Relaxed point defects in Ba2YInTe5 (Cmc21)

Each is one defect in a periodic cell, named by the atoms that it adds and removes. Nearby atoms may have rearranged, and its site needn't be the most stable one. Unless it was free, the lattice is the bulk crystal's, which may come from another functional.

One interstitial In atom (Ba12In7Te30Y6, charge +2, atomic moments summing to 0.6 μB), relaxed in r2SCAN+rVV10:
55
Lattice="-6.8172 -10.1138 0 6.8172 -10.1138 0 0 0 14.1897" pbc="T T T"
Ba -0.006 -17.861 0
Ba -2.28 -7.747 0.003
Te 2.273 -4.198 0.3
Te 0.006 -14.355 0.419
Te -2.274 -4.238 0.419
Te 2.274 -11.416 1.737
Te -2.306 -11.131 1.809
Te 0.041 -1.019 1.806
Y -2.337 -14.324 2.357
Y 0.071 -4.208 2.36
Y 2.273 -14.582 2.456
Te -4.557 -7.401 2.649
Te 0.043 -7.242 2.597
Te 4.489 -7.244 2.587
In 2.274 -9.106 3.348
In -0.111 -11.498 3.477
In 4.654 -11.506 3.466
In -4.545 -11.077 3.525
Te 2.274 -3.701 4.535
Te -0.041 -14.067 4.6
Te -2.227 -3.954 4.6
Ba -0.038 -17.621 5.318
Ba -2.253 -7.507 5.32
Ba 2.262 -6.953 5.652
Te 0.15 -9.993 5.778
Te 4.374 -9.998 5.764
Te -4.553 -10.004 6.031
Ba 2.27 -12.537 7.144
Ba -2.238 -12.429 7.18
Ba -0.038 -2.317 7.18
Te 2.268 -16.019 7.449
Te -2.195 -15.897 7.573
Te -0.089 -5.781 7.577
Te -0.027 -19.174 8.95
Te 2.27 -9.002 8.944
Te -2.253 -9.061 8.951
Y 0.067 -15.944 9.54
Y -2.353 -5.828 9.543
Y 2.267 -5.789 9.585
Te -4.543 -12.923 9.713
Te 0.035 -12.949 9.718
Te 4.513 -12.948 9.717
In -4.55 -9.022 10.601
In 0.002 -8.961 10.628
In 4.534 -8.962 10.629
Te 2.265 -16.418 11.708
Te -2.233 -16.348 11.668
Te -0.05 -6.235 11.671
Ba 2.273 -12.788 12.343
Ba -2.244 -12.737 12.333
Ba -0.032 -2.625 12.337
Te -4.551 -10.212 13.064
Te 0.029 -10.183 13.075
Te 4.502 -10.183 13.076
Ba 2.266 -7.61 13.99

Te in place of one Ba atom (Ba11In6Te31Y6, charge +2), loosely relaxed in r2SCAN+rVV10:
54
Lattice="-6.8172 -10.1138 0 6.8172 -10.1138 0 0 0 14.1897" pbc="T T T"
Te -0.019 -17.136 0.197
Te 0.002 -14.291 0.281
Te -2.277 -4.213 0.327
Te 2.294 -4.214 0.331
Te 0.013 -1.078 1.838
Te -2.248 -11.103 1.898
Te 2.26 -11.105 1.898
Te -4.794 -7.203 2.261
Te 4.788 -7.199 2.267
Y 0.008 -4.281 2.346
Y -2.358 -14.213 2.413
Y 2.367 -14.222 2.401
Te 0 -7.286 2.605
In -4.578 -11.335 3.526
In 4.589 -11.34 3.515
In 0.003 -11.217 3.609
Te 0.011 -13.983 4.511
Te -2.271 -3.939 4.558
Te 2.28 -3.94 4.564
Ba -0.004 -17.581 5.263
Ba -2.227 -7.513 5.319
Ba 2.218 -7.528 5.334
Te -4.539 -10.022 5.919
Te 4.545 -10.029 5.909
Te -0.003 -10.067 6.087
Ba 2.296 -12.548 7.15
Ba 0.007 -2.391 7.144
Ba -2.284 -12.557 7.154
Te -2.283 -16.075 7.472
Te 2.29 -16.066 7.464
Te 0.002 -5.918 7.476
Te 0.01 -19.233 9
Te -2.312 -9.126 9.067
Te 2.331 -9.132 9.073
Y 0.008 -16 9.492
Y -2.265 -5.914 9.521
Y 2.264 -5.917 9.517
Te -4.56 -13.042 9.683
Te 0.014 -13.008 9.695
Te 4.579 -13.035 9.683
In 0.005 -9.054 10.67
In -4.604 -8.98 10.746
In 4.625 -8.981 10.748
Te -2.182 -16.356 11.743
Te 2.195 -16.351 11.735
Te 0.002 -6.315 11.679
Ba -2.344 -12.681 12.238
Ba 2.366 -12.662 12.244
Ba 0.011 -2.61 12.331
Te 0.002 -10.274 13.133
Te -4.619 -10.153 13.193
Te 4.644 -10.14 13.203
Ba -2.251 -7.738 14.122
Ba 2.251 -7.735 14.119

Te in place of one Ba atom (Ba11In6Te31Y6, charge -2), loosely relaxed in r2SCAN+rVV10:
54
Lattice="-6.8172 -10.1138 0 6.8172 -10.1138 0 0 0 14.1897" pbc="T T T"
Ba -2.355 -7.685 0.015
Ba 2.584 -7.792 0.164
Te 0.027 -14.367 0.311
Te 2.35 -4.268 0.27
Te -2.221 -4.216 0.314
Te 0.196 -1.4 1.697
Te 2.292 -11.136 1.862
Te -2.237 -10.896 1.912
Te 5.68 -8.473 1.961
Y -2.161 -13.949 2.23
Y 2.344 -14.361 2.37
Y 0.042 -4.401 2.391
Te 0.057 -7.367 2.617
Te -4.463 -7.168 2.651
Te 4.1 -6.573 3.135
In 4.711 -10.853 3.303
In -4.547 -11.207 3.527
In 0.065 -11.151 3.545
Te 0.035 -13.885 4.503
Te -2.208 -3.774 4.48
Te 2.31 -3.803 4.544
Ba -0.014 -17.531 5.186
Ba -2.281 -7.387 5.226
Ba 2.116 -7.621 5.566
Te 4.559 -10.048 5.935
Te -4.56 -9.997 5.972
Te -0.123 -10.094 6.056
Ba 2.3 -12.543 7.043
Ba 0.003 -2.396 7.049
Ba -2.315 -12.576 7.087
Te -2.278 -16.037 7.449
Te 2.249 -16.014 7.408
Te -0.02 -5.851 7.465
Te 0.019 -19.23 8.962
Te -2.288 -9.108 8.973
Te 2.279 -9.12 8.978
Y -0.002 -16.028 9.481
Y -2.312 -5.879 9.474
Y 2.284 -5.884 9.507
Te -4.54 -13.009 9.649
Te 0.011 -13.022 9.621
Te 4.561 -13.014 9.623
In -0.01 -8.962 10.633
In -4.559 -8.968 10.686
In 4.584 -8.965 10.656
Te -2.282 -16.391 11.625
Te 2.285 -16.372 11.614
Te -0.012 -6.267 11.637
Ba 2.268 -12.814 12.276
Ba -2.228 -12.737 12.277
Ba 0.052 -2.661 12.3
Te 4.546 -10.358 12.961
Te -4.525 -10.233 13.072
Te 0.059 -10.165 13.073

Te in place of one Ba atom (Ba11In6Te31Y6, charge -4), relaxed in r2SCAN+rVV10:
54
Lattice="-6.8172 -10.1138 0 6.8172 -10.1138 0 0 0 14.1897" pbc="T T T"
Ba 0.034 -17.883 0.065
Ba -2.279 -7.674 0.124
Te -0.027 -14.414 0.274
Te -2.267 -4.177 0.328
Te 2.224 -4.191 0.275
Te 2.037 -11.278 1.657
Te -2.306 -11.115 1.894
Te 0.009 -1.059 1.901
Y -2.301 -14.335 2.299
Te 4.444 -7.137 2.279
Y 2.281 -14.314 2.387
Y -0.039 -4.155 2.414
Te -4.583 -7.202 2.618
Te 0.059 -7.175 2.625
In -0.015 -11.39 3.508
In -4.584 -11.208 3.564
In 4.387 -10.572 3.662
Te -0.052 -14.078 4.515
Te 2.301 -3.897 4.514
Te -2.271 -3.747 4.524
Te -0.704 -18.673 5.239
Ba 2.637 -7.597 5.175
Ba -2.283 -7.397 5.192
Te 0.121 -10.041 5.908
Te -4.245 -10.135 6.049
Te 4.511 -10.004 6.919
Ba 2.286 -12.649 7.007
Ba -2.161 -12.599 7.118
Ba 0.073 -2.378 7.056
Te 0.057 -5.924 7.436
Te 2.282 -16.083 7.466
Te -2.293 -15.996 7.561
Te -2.273 -9.056 8.977
Te 0.073 -19.247 9.085
Te 2.191 -9.117 9.123
Y -2.263 -5.844 9.449
Y 0.035 -16.05 9.454
Y 2.276 -5.878 9.507
Te -4.533 -12.989 9.725
Te 0.057 -13.033 9.718
Te 4.559 -12.97 9.712
In 4.561 -9.045 10.668
In -4.487 -8.902 10.709
In -0.097 -8.923 10.72
Te -2.248 -16.431 11.67
Te 2.334 -16.306 11.696
Te -0.048 -6.184 11.682
Ba -2.266 -12.779 12.346
Ba 2.243 -12.712 12.4
Ba 0.003 -2.542 12.378
Te -4.469 -10.186 13.121
Te -0.084 -10.197 13.124
Te 4.501 -10.199 13.156
Ba 2.179 -7.689 14.131

Te in place of one Ba atom (Ba11In6Te31Y6, charge +1, atomic moments summing to 0.6 μB), relaxed in r2SCAN+rVV10:
54
Lattice="-6.8172 -10.1138 0 6.8172 -10.1138 0 0 0 14.1897" pbc="T T T"
Te 0.004 -14.331 0.246
Te -2.263 -4.157 0.339
Te 2.277 -4.161 0.339
Te -0.002 -18.232 0.641
Te -2.257 -11.052 1.9
Te 2.276 -11.048 1.9
Te 0.012 -1.15 1.932
Y -2.2 -14.221 2.289
Y 2.213 -14.221 2.284
Te -4.686 -7.233 2.434
Te 4.689 -7.234 2.436
Y 0.007 -4.346 2.382
Te -0.003 -7.308 2.56
In -4.514 -11.33 3.576
In 4.529 -11.327 3.574
In 0.007 -11.221 3.581
Te 0.007 -13.959 4.514
Te -2.313 -3.938 4.513
Te 2.328 -3.937 4.519
Ba 2.277 -7.55 5.237
Ba -2.283 -7.541 5.233
Ba 0.002 -17.605 5.298
Te -4.56 -10.065 5.992
Te 4.57 -10.063 5.992
Te 0 -10.042 6.051
Ba 2.289 -12.538 7.148
Ba 0.006 -2.455 7.124
Ba -2.275 -12.539 7.15
Te -2.268 -16.045 7.397
Te 2.275 -16.042 7.395
Te 0.004 -5.959 7.388
Te 0.009 -19.225 9.025
Te -2.314 -9.143 9.076
Te 2.328 -9.145 9.076
Y -2.28 -5.876 9.446
Y 2.284 -5.876 9.446
Y 0.004 -15.985 9.479
Te -4.553 -12.99 9.696
Te 0.011 -12.991 9.705
Te 4.572 -12.99 9.696
In 0.006 -8.967 10.661
In -4.599 -8.866 10.744
In 4.611 -8.865 10.743
Te -2.294 -16.275 11.604
Te 2.3 -16.276 11.606
Te 0.003 -6.23 11.605
Ba -2.296 -12.661 12.31
Ba 2.309 -12.662 12.306
Ba 0.009 -2.623 12.311
Te 0.002 -10.163 13.124
Te -4.692 -10.056 13.229
Te 4.693 -10.057 13.229
Ba -2.291 -7.629 14.097
Ba 2.289 -7.634 14.1

Te in place of one Ba atom (Ba11In6Te31Y6, charge -1, atomic moments summing to 0.6 μB), loosely relaxed in r2SCAN+rVV10:
54
Lattice="-6.8172 -10.1138 0 6.8172 -10.1138 0 0 0 14.1897" pbc="T T T"
Ba 2.458 -7.73 0.022
Te 0.024 -14.323 0.291
Te -2.243 -4.217 0.32
Te 2.323 -4.229 0.273
Te 0.183 -1.43 1.684
Te 2.357 -11.027 1.878
Te -2.234 -10.922 1.91
Te -0.677 -18.612 2.047
Y -2.17 -13.995 2.246
Y 2.28 -14.248 2.321
Y 0.04 -4.441 2.372
Te 0.021 -7.384 2.597
Te -4.559 -7.115 2.641
Te 4.2 -6.747 2.923
In 4.749 -11.104 3.41
In -4.533 -11.295 3.531
In 0.082 -11.126 3.546
Te 0.02 -13.873 4.497
Te 2.312 -3.874 4.532
Te -2.235 -3.819 4.476
Ba -2.303 -7.436 5.247
Ba -0.041 -17.528 5.322
Ba 2.158 -7.575 5.477
Te 4.554 -10.052 5.945
Te -4.589 -10.025 5.944
Te -0.093 -10.06 6.058
Ba -2.312 -12.553 7.097
Ba 2.284 -12.529 7.071
Ba -0.003 -2.416 7.075
Te 2.259 -15.998 7.418
Te -0.031 -5.876 7.447
Te -2.292 -16.016 7.451
Te 0.01 -19.224 8.985
Te -2.301 -9.111 8.983
Te 2.296 -9.117 8.995
Y -0.005 -16.009 9.5
Y -2.309 -5.877 9.481
Y 2.266 -5.878 9.498
Te -4.555 -13.002 9.646
Te 0.006 -13.004 9.633
Te 4.554 -13.002 9.634
In -0.011 -8.971 10.622
In -4.569 -8.943 10.702
In 4.587 -8.944 10.696
Te -2.297 -16.352 11.622
Te 2.283 -16.343 11.621
Te -0.013 -6.271 11.647
Ba 2.277 -12.759 12.271
Ba -2.253 -12.725 12.26
Ba 0.021 -2.637 12.279
Te 4.556 -10.284 13.044
Te -4.547 -10.23 13.078
Te 0.018 -10.168 13.074
Ba -2.394 -7.692 14.171

Te in place of one Y atom (Ba12In6Te31Y5, charge +1), relaxed in r2SCAN+rVV10:
54
Lattice="-6.8172 -10.1138 0 6.8172 -10.1138 0 0 0 14.1897" pbc="T T T"
Ba -0.001 -17.796 0.029
Ba -2.266 -7.734 0.076
Ba 2.265 -7.74 0.076
Te 0.003 -14.306 0.341
Te -2.264 -4.237 0.347
Te 2.27 -4.231 0.348
Te -2.267 -11.112 1.912
Te 2.288 -11.112 1.909
Te 0.008 -1.022 1.917
Y -2.262 -14.348 2.379
Y 2.27 -14.346 2.379
Y 0.003 -4.239 2.39
Te -4.555 -7.22 2.61
Te -0.003 -7.233 2.631
Te 4.552 -7.223 2.609
In -4.537 -11.268 3.579
In 0.008 -11.264 3.566
In 4.551 -11.257 3.581
Te 0.004 -13.965 4.562
Te -2.286 -3.869 4.57
Te 2.293 -3.88 4.571
Ba 0 -17.593 5.215
Ba -2.282 -7.518 5.224
Ba 2.281 -7.512 5.221
Te -4.566 -10.023 6.012
Te 0.005 -10.028 6.008
Te 4.57 -10.017 6.016
Ba -2.292 -12.47 7.11
Ba 2.304 -12.47 7.111
Ba 0.005 -2.415 7.126
Te 0.005 -5.921 7.409
Te -2.229 -15.956 7.47
Te 2.236 -15.953 7.47
Te 0.01 -19.24 8.989
Te -2.26 -9.13 9.001
Te 2.271 -9.123 8.997
Te 0.003 -15.983 9.416
Y -2.213 -5.873 9.488
Y 2.219 -5.872 9.491
Te 0.003 -13.131 9.714
Te -4.539 -12.999 9.707
Te 4.558 -13.001 9.704
In -4.539 -8.976 10.659
In 4.55 -8.977 10.654
In 0.006 -8.941 10.666
Te -2.254 -16.344 11.565
Te 2.262 -16.341 11.566
Te 0.001 -6.252 11.68
Ba 0.005 -2.603 12.35
Ba -2.308 -12.75 12.381
Ba 2.317 -12.751 12.379
Te -4.55 -10.169 13.113
Te -0.002 -10.228 13.072
Te 4.546 -10.172 13.109

Te in place of one Y atom (Ba12In6Te31Y5, charge -1), loosely relaxed in r2SCAN+rVV10:
54
Lattice="-6.8172 -10.1138 0 6.8172 -10.1138 0 0 0 14.1897" pbc="T T T"
Ba -0.001 -17.828 0.04
Ba 2.272 -7.673 -0.001
Te 0 -14.342 0.374
Te -2.287 -4.193 0.39
Te 2.286 -4.19 0.389
Te -2.273 -11.113 1.896
Te 2.281 -11.112 1.897
Te 0.004 -1.037 1.888
Y -2.26 -14.354 2.415
Y 2.26 -14.353 2.417
Y -0.001 -4.247 2.404
Te -0.009 -7.231 2.638
Te -4.565 -7.223 2.65
Te 4.557 -7.225 2.65
In -4.548 -11.279 3.559
In 4.551 -11.268 3.559
In 0 -11.229 3.552
Te -0.001 -13.926 4.592
Te -2.286 -3.863 4.587
Te 2.286 -3.873 4.588
Ba -2.308 -7.476 5.301
Ba 2.294 -7.475 5.293
Ba 0 -17.556 5.359
Te -4.572 -10.048 5.99
Te 0 -10 5.991
Te 4.575 -10.038 5.991
Ba -2.275 -12.441 7.181
Ba 2.286 -12.435 7.175
Ba 0.001 -2.469 7.176
Te -2.258 -15.933 7.521
Te 2.252 -15.925 7.517
Te -0.002 -5.915 7.457
Te 0.004 -19.682 9.002
Te -2.313 -8.981 8.99
Te 2.314 -8.972 8.991
Te -0.012 -16.055 9.441
Y -2.197 -5.879 9.596
Y 2.187 -5.874 9.597
Te -4.488 -13.003 9.748
Te 4.5 -13.007 9.744
Te 0.012 -12.591 9.775
In 0.004 -9.866 10.378
In -4.613 -8.999 10.617
In 4.615 -9.01 10.615
Te -2.201 -16.385 11.588
Te 2.198 -16.378 11.599
Te -0.002 -6.209 11.706
Ba 0.002 -2.646 12.315
Ba -2.264 -12.727 12.416
Ba 2.272 -12.729 12.418
Te -4.541 -10.18 13.103
Te 4.535 -10.182 13.106
Te -0.004 -10.104 13.144
Ba -2.281 -7.667 14.185

Te in place of one Y atom (Ba12In6Te31Y5, charge -3), relaxed in r2SCAN+rVV10:
54
Lattice="-6.8172 -10.1138 0 6.8172 -10.1138 0 0 0 14.1897" pbc="T T T"
Ba 2.213 -7.765 0.039
Ba -0.027 -17.911 0.176
Ba -2.202 -7.83 0.164
Te -0.003 -14.329 0.411
Te 2.275 -4.191 0.379
Te -2.234 -4.15 0.445
Te -2.279 -11.161 1.846
Te 2.251 -11.16 1.826
Te 0.004 -1.048 1.801
Y -2.27 -14.38 2.395
Y 2.273 -14.37 2.404
Y 0.025 -4.242 2.408
Te -4.568 -7.234 2.708
Te 0.023 -7.225 2.693
Te 4.526 -7.236 2.691
In -4.573 -11.219 3.501
In -0.007 -11.237 3.526
In 4.542 -11.246 3.469
Te -2.271 -3.819 4.534
Te 2.284 -3.807 4.531
Te 0.002 -13.947 4.561
Ba -2.306 -7.463 5.341
Ba 2.302 -7.496 5.329
Ba -0.005 -17.478 5.582
Te 4.555 -10.056 5.913
Te -0.022 -10.057 5.981
Te -4.535 -10.04 5.951
Ba -2.305 -12.567 7.121
Ba 2.291 -12.546 7.122
Ba 0.005 -2.348 7.109
Te 0.029 -5.806 7.269
Te -2.381 -15.995 7.486
Te 2.362 -15.987 7.539
Te -0.098 -19.456 8.816
Te -2.4 -8.973 8.943
Te 2.198 -9.025 8.9
Y -2.094 -5.822 9.368
Y 2.155 -5.84 9.403
Te 4.553 -12.922 9.643
Te -4.542 -12.942 9.667
Te -0.025 -12.78 9.668
In -0.11 -9.999 10.228
In 4.541 -8.835 10.506
In -4.835 -8.549 10.564
Te 0.266 -16.353 11.343
Te 4.068 -6.271 11.739
Te 0.043 -6.213 11.653
Te -3.674 -6.11 11.883
Ba -2.298 -12.782 12.319
Ba 2.288 -12.826 12.296
Ba 0.009 -2.651 12.269
Te -4.552 -10.094 12.903
Te -0.002 -10.207 13.005
Te 4.518 -10.177 12.953

Te in place of one Y atom (Ba12In6Te31Y5, charge -2, atomic moments summing to 0.6 μB), relaxed in r2SCAN+rVV10:
54
Lattice="-6.8172 -10.1138 0 6.8172 -10.1138 0 0 0 14.1897" pbc="T T T"
Ba -2.206 -7.81 0.118
Ba 2.188 -7.797 0.1
Ba -0.012 -18.019 0.247
Te -0.002 -14.439 0.314
Te -2.261 -4.203 0.381
Te 2.255 -4.196 0.38
Te -2.258 -11.167 1.836
Te 2.267 -11.161 1.838
Te 0.003 -1.09 1.816
Y -2.296 -14.388 2.375
Y 2.289 -14.387 2.376
Y -0.003 -4.262 2.396
Te -4.546 -7.239 2.695
Te -0.007 -7.237 2.686
Te 4.52 -7.24 2.694
In -4.552 -11.242 3.499
In 0.003 -11.215 3.524
In 4.556 -11.233 3.502
Te -0.002 -13.946 4.5
Te -2.279 -3.813 4.52
Te 2.27 -3.816 4.521
Ba -2.3 -7.462 5.325
Ba 2.29 -7.465 5.326
Ba -0.005 -17.431 5.547
Te -4.551 -10.017 5.933
Te 4.553 -10.016 5.942
Te 0.002 -10.056 5.985
Ba -2.3 -12.553 7.1
Ba 2.303 -12.554 7.101
Te 0.003 -5.742 7.241
Ba 0.001 -2.265 7.156
Te -2.381 -15.974 7.501
Te 2.376 -15.978 7.515
Te -2.257 -9.002 8.88
Te 2.265 -9 8.891
Te 0.005 -19.074 8.988
Y -2.109 -5.799 9.351
Y 2.118 -5.795 9.355
Te 0.002 -12.788 9.648
Te -4.546 -12.892 9.662
Te 4.551 -12.897 9.662
In 0.003 -10.021 10.226
In -4.504 -8.806 10.593
In 4.519 -8.802 10.595
Te 0.019 -16.254 11.452
Te 0.003 -6.241 11.618
Te -3.87 -6.238 11.787
Te 3.899 -6.233 11.78
Ba -2.286 -12.806 12.296
Ba 2.287 -12.811 12.296
Ba -0.001 -2.695 12.274
Te -4.535 -10.187 12.99
Te -0.007 -10.226 12.998
Te 4.514 -10.189 12.99

Te in place of one In atom (Ba12In5Te31Y6, charge +1), relaxed in r2SCAN+rVV10:
54
Lattice="-6.8172 -10.1138 0 6.8172 -10.1138 0 0 0 14.1897" pbc="T T T"
Ba -2.315 -7.759 0.029
Ba 2.307 -7.761 0.029
Ba -0.002 -17.781 0.061
Te -2.23 -4.275 0.329
Te 2.228 -4.278 0.33
Te -0.002 -14.275 0.354
Te -2.527 -11.113 1.816
Te 2.519 -11.101 1.82
Te 0.002 -1.043 1.892
Y -2.33 -14.31 2.333
Y 2.328 -14.308 2.33
Y -0.002 -4.291 2.393
Te -0.001 -7.403 2.641
Te 4.57 -7.158 2.65
Te -4.574 -7.155 2.652
Te -0.008 -10.806 3.48
In -4.636 -11.293 3.613
In 4.634 -11.287 3.61
Te -0.004 -13.532 4.443
Te -2.266 -3.891 4.556
Te 2.261 -3.896 4.557
Ba -0.001 -17.67 5.287
Ba -2.312 -7.438 5.282
Ba 2.318 -7.433 5.279
Te -4.522 -10.053 6.035
Te 4.528 -10.055 6.034
Te 0.019 -9.963 6.164
Ba -2.284 -12.523 7.185
Ba 2.295 -12.534 7.18
Ba 0.004 -2.432 7.151
Te -2.238 -16.002 7.421
Te 2.242 -16.007 7.421
Te 0 -5.929 7.455
Te 0 -19.242 8.973
Te -2.284 -9.129 9.014
Te 2.278 -9.138 9.008
Y 0.001 -16.007 9.487
Y -2.278 -5.905 9.481
Y 2.28 -5.906 9.478
Te -4.546 -13.037 9.711
Te 0.005 -13.015 9.721
Te 4.554 -13.034 9.713
In -4.573 -9.008 10.671
In -0.002 -9.002 10.672
In 4.568 -9.017 10.668
Te -2.271 -16.407 11.642
Te 2.27 -16.402 11.649
Te 0.002 -6.301 11.644
Ba -2.284 -12.761 12.331
Ba 2.286 -12.758 12.333
Ba 0.004 -2.68 12.322
Te -4.603 -10.222 13.116
Te -0.007 -10.227 13.118
Te 4.596 -10.224 13.12

Ba in place of one Te atom (Ba13In6Te29Y6, charge +2), relaxed in r2SCAN+rVV10:
54
Lattice="-6.8172 -10.1138 0 6.8172 -10.1138 0 0 0 14.1897" pbc="T T T"
Ba -0.001 -17.669 0.054
Ba -2.277 -7.662 0.052
Ba 2.27 -7.666 0.06
Te 0 -14.129 0.223
Te -2.299 -4.12 0.311
Te 2.299 -4.123 0.315
Te 0.001 -1.004 1.931
Te -2.308 -11.023 1.977
Te 2.309 -11.026 1.974
Y -2.198 -14.291 2.273
Y 2.199 -14.29 2.275
Y 0 -4.262 2.294
Te -4.55 -7.168 2.578
Te -0.009 -7.226 2.64
Te 4.546 -7.167 2.579
In -4.582 -11.32 3.596
In 4.579 -11.321 3.597
In 0 -11.186 3.61
Te -2.378 -3.976 4.444
Te 2.385 -3.975 4.444
Te 0.001 -13.948 4.507
Ba -0.001 -17.531 5.116
Ba -2.325 -7.591 5.229
Ba 2.316 -7.596 5.222
Te -4.643 -10.116 6.073
Te 0 -10.07 6.109
Te 4.649 -10.116 6.073
Ba -0.002 -3.03 6.619
Ba -2.261 -12.614 7.071
Ba 2.273 -12.617 7.073
Te 0 -6.232 7.493
Te -2.184 -16.186 7.572
Te 2.181 -16.19 7.575
Ba 0 -0.226 8.727
Te -2.398 -9.133 9.201
Te 2.404 -9.146 9.188
Y -2.254 -5.923 9.517
Y 2.256 -5.928 9.517
Te -4.673 -13.002 9.56
Te 4.684 -12.997 9.562
Y -0.002 -15.834 9.651
Te 0.005 -12.887 9.675
In 0.005 -8.963 10.727
In -4.713 -8.535 10.808
In 4.71 -8.54 10.807
Te 0.001 -6.221 11.672
Te -2.355 -16.059 11.802
Te 2.354 -16.055 11.797
Ba -2.333 -12.499 12.223
Ba 2.34 -12.494 12.223
Ba 0.005 -2.68 12.43
Te -4.661 -10.082 13.098
Te 4.657 -10.08 13.1
Te -0.004 -10.142 13.197

Ba in place of one Te atom (Ba13In6Te29Y6, charge +4), loosely relaxed in r2SCAN+rVV10:
54
Lattice="-6.8172 -10.1138 0 6.8172 -10.1138 0 0 0 14.1897" pbc="T T T"
Ba 0.005 -17.738 0.052
Te 0 -14.243 0.24
Ba -2.204 -7.66 0.156
Ba 2.194 -7.654 0.16
Te -2.269 -4.17 0.306
Te 2.278 -4.168 0.302
Te 0.013 -0.99 1.934
Te -2.286 -11.017 1.996
Te 2.279 -11.025 1.98
Y -2.237 -14.286 2.293
Y 2.242 -14.289 2.295
Y 0.006 -4.234 2.332
Te -4.521 -7.169 2.549
Te 4.521 -7.165 2.548
Te -0.007 -7.202 2.69
In -4.571 -11.282 3.611
In 4.57 -11.3 3.576
In -0.001 -11.177 3.631
Te 0.003 -13.945 4.499
Te -2.33 -3.919 4.485
Te 2.344 -3.914 4.484
Ba 0.005 -17.468 4.973
Ba -2.33 -7.521 5.211
Ba 2.32 -7.511 5.201
Te 4.634 -10.055 6.04
Te -4.662 -10.052 6.085
Te 0.004 -10.025 6.112
Ba 0.012 -2.801 6.821
Ba -2.269 -12.612 7.026
Ba 2.281 -12.622 7.021
Te 0.003 -6.104 7.447
Te -2.107 -16.28 7.613
Te 2.11 -16.282 7.612
Ba -0.081 -19.455 8.563
Te 2.24 -9.159 8.931
Te -2.222 -9.138 8.931
Y -2.232 -5.823 9.463
Y 2.238 -5.842 9.469
Y 0.003 -15.58 9.633
Te -4.605 -12.943 9.577
Te 4.633 -12.906 9.575
Te 0.011 -12.728 9.682
In 0.004 -9.019 10.679
In -3.897 -8.877 11.047
In 3.869 -8.925 11.087
Te -0.001 -6.287 11.62
Te -2.262 -16.391 11.682
Te 2.274 -16.352 11.687
Ba -2.308 -12.687 12.321
Ba 2.321 -12.687 12.329
Ba 0.01 -2.755 12.293
Te -0.001 -10.191 13.136
Te -4.634 -10.226 13.206
Te 4.631 -10.241 13.255

Ba in place of one Te atom (Ba13In6Te29Y6, charge -2), relaxed in r2SCAN+rVV10:
54
Lattice="-6.8172 -10.1138 0 6.8172 -10.1138 0 0 0 14.1897" pbc="T T T"
Ba 2.244 -7.776 0.014
Ba -0.022 -17.873 0.069
Ba -2.282 -7.651 0.053
Te -0.056 -14.361 0.245
Te 2.246 -4.249 0.35
Te -2.28 -4.136 0.369
Te 2.035 -11.209 1.625
Te -2.335 -11.148 1.805
Te -0.049 -1.066 1.937
Y -2.249 -14.37 2.294
Y 2.209 -14.262 2.307
Y -0.071 -4.207 2.396
Te 4.526 -7.259 2.628
Te -4.55 -7.18 2.593
Te 0.022 -7.217 2.667
In -4.584 -11.38 3.434
In -0.053 -11.285 3.419
In 4.32 -10.66 3.659
Te -0.034 -13.994 4.511
Te 2.365 -3.992 4.491
Te -2.421 -3.803 4.477
Ba 0.033 -17.583 5.191
Ba -2.29 -7.413 5.254
Ba 2.403 -7.717 5.37
Te -4.465 -10.116 5.882
Te -0.022 -10.11 5.906
Ba -0.037 -2.862 6.63
Te 4.936 -9.986 6.665
Ba -2.23 -12.609 7.087
Ba 2.363 -12.435 7.139
Te -2.181 -16.103 7.546
Te 2.187 -16.027 7.536
Te 0.039 -6.108 7.457
Ba -6.165 -10.282 8.819
Te -2.537 -8.979 9.038
Te 2.141 -9.186 9.087
Y 2.298 -6.076 9.541
Y -2.233 -5.824 9.498
Te -4.58 -13.168 9.608
Te 4.771 -12.914 9.639
Y -0.013 -15.957 9.693
Te 0.005 -12.956 9.702
In 4.845 -8.909 10.383
In -0.197 -8.946 10.585
In -4.901 -8.231 10.788
Te -2.324 -16.302 11.749
Te 0 -6.219 11.664
Te 2.534 -15.861 11.834
Ba -2.335 -12.697 12.303
Ba 2.283 -12.471 12.317
Ba -0.007 -2.578 12.524
Te -4.545 -10.049 12.931
Te -0.123 -10.131 13.055
Te 4.563 -10.096 13.069

Ba in place of one Te atom (Ba13In6Te29Y6, charge +3, atomic moments summing to 0.5 μB), relaxed in r2SCAN+rVV10:
54
Lattice="-6.8172 -10.1138 0 6.8172 -10.1138 0 0 0 14.1897" pbc="T T T"
Ba -0.001 -17.674 0.056
Ba -2.255 -7.666 0.111
Ba 2.249 -7.668 0.117
Te 0 -14.141 0.214
Te -2.305 -4.138 0.297
Te 2.306 -4.141 0.297
Te 0.003 -1.024 1.939
Te -2.307 -11.03 1.98
Te 2.312 -11.032 1.983
Y -2.2 -14.299 2.272
Y 2.202 -14.297 2.273
Y 0.001 -4.269 2.297
Te -4.555 -7.172 2.58
Te 4.549 -7.173 2.58
Te -0.006 -7.227 2.66
In -4.577 -11.312 3.611
In 4.58 -11.314 3.613
In 0 -11.182 3.609
Te -2.367 -3.976 4.432
Te 2.374 -3.975 4.433
Te 0.002 -13.956 4.488
Ba -0.003 -17.522 5.115
Ba -2.328 -7.584 5.223
Ba 2.321 -7.588 5.217
Te -4.654 -10.109 6.093
Te -0.002 -10.068 6.109
Te 4.66 -10.106 6.093
Ba 0.002 -2.951 6.615
Ba -2.266 -12.629 7.043
Ba 2.275 -12.625 7.043
Te -0.001 -6.17 7.462
Te -2.178 -16.215 7.603
Te 2.177 -16.213 7.603
Ba 0.009 -0.114 8.816
Te -2.291 -9.119 9.073
Te 2.289 -9.127 9.064
Y -2.224 -5.862 9.493
Y 2.224 -5.866 9.491
Y -0.001 -15.765 9.646
Te -4.666 -12.949 9.561
Te 4.675 -12.941 9.564
Te 0.007 -12.855 9.666
In 0.001 -8.965 10.729
In -4.342 -8.598 10.877
In 4.329 -8.609 10.88
Te 0.002 -6.232 11.667
Te -2.349 -16.12 11.793
Te 2.348 -16.11 11.79
Ba -2.324 -12.528 12.238
Ba 2.331 -12.527 12.242
Ba 0.004 -2.741 12.409
Te -4.675 -10.123 13.099
Te 4.67 -10.123 13.105
Te -0.002 -10.149 13.183
